Relaxed point defects in YMg4Pd (Pmma)

Each is one defect in a periodic cell, named by the atoms that it adds and removes. Nearby atoms may have rearranged, and its site needn't be the most stable one. Unless it was free, the lattice is the bulk crystal's, which may come from another functional.

One interstitial Pd atom (Mg48Pd13Y12), relaxed in r2SCAN with the lattice free:
73
Lattice="-8.7182 0 7.3408 -17.4883 0 -0.0596 0 -12.609 0" pbc="T T T"
Mg -17.475 -12.598 -0.033
Mg -8.73 -12.598 -0.003
Mg -13.093 -8.398 -0.016
Mg -8.73 -8.39 -0.003
Mg -4.368 -8.398 0.01
Mg -17.475 -8.345 -0.033
Mg -17.475 -4.243 -0.033
Mg -13.093 -4.189 -0.016
Mg -8.73 -4.197 -0.003
Mg -4.368 -4.189 0.01
Mg -13.152 -12.598 0.087
Mg -15.315 -10.457 0.336
Mg -6.54 -10.509 0.349
Mg -15.269 -6.294 0.338
Mg -15.315 -2.13 0.336
Mg -6.54 -2.079 0.349
Mg -6.542 -6.294 0.369
Pd -2.147 -12.598 1.528
Pd -10.905 -8.377 1.513
Pd -2.195 -8.377 1.544
Pd -10.905 -4.211 1.513
Pd -2.195 -4.211 1.544
Pd -10.908 -12.598 1.56
Mg -9.222 -10.457 2.216
Mg -3.829 -10.533 2.235
Mg -18.053 -10.432 2.204
Mg -12.537 -10.421 2.238
Mg -18.031 -6.294 2.224
Mg -12.571 -6.294 2.233
Mg -9.219 -6.294 2.221
Mg -18.053 -2.155 2.204
Mg -12.537 -2.167 2.238
Mg -9.222 -2.131 2.216
Mg -3.829 -2.055 2.235
Mg -3.843 -6.294 2.251
Y -15.621 -12.598 2.89
Y -15.346 -8.338 2.943
Y -15.346 -4.25 2.943
Y -6.564 -12.598 2.976
Y -6.492 -8.395 2.972
Y -6.492 -4.193 2.972
Pd -13.089 -12.598 3.667
Y -19.615 -12.598 4.358
Y -10.558 -12.598 4.444
Y -19.687 -8.395 4.363
Y -10.833 -8.338 4.391
Y -19.687 -4.193 4.363
Y -10.833 -4.25 4.391
Mg -22.35 -10.533 5.1
Mg -16.957 -10.457 5.118
Mg -13.642 -10.421 5.096
Mg -8.126 -10.432 5.13
Mg -22.336 -6.294 5.083
Mg -16.96 -6.294 5.113
Mg -13.608 -6.294 5.101
Mg -8.147 -6.294 5.11
Mg -13.642 -2.167 5.096
Mg -8.126 -2.155 5.13
Mg -22.35 -2.055 5.1
Mg -16.957 -2.131 5.118
Pd -24.032 -12.598 5.807
Pd -15.271 -12.598 5.774
Pd -23.984 -8.377 5.791
Pd -15.274 -8.377 5.821
Pd -23.984 -4.211 5.791
Pd -15.274 -4.211 5.821
Mg -19.639 -10.509 6.985
Mg -10.864 -10.457 6.999
Mg -19.637 -6.294 6.966
Mg -10.91 -6.294 6.997
Mg -19.639 -2.079 6.985
Mg -10.864 -2.13 6.999
Mg -13.027 -12.598 7.247
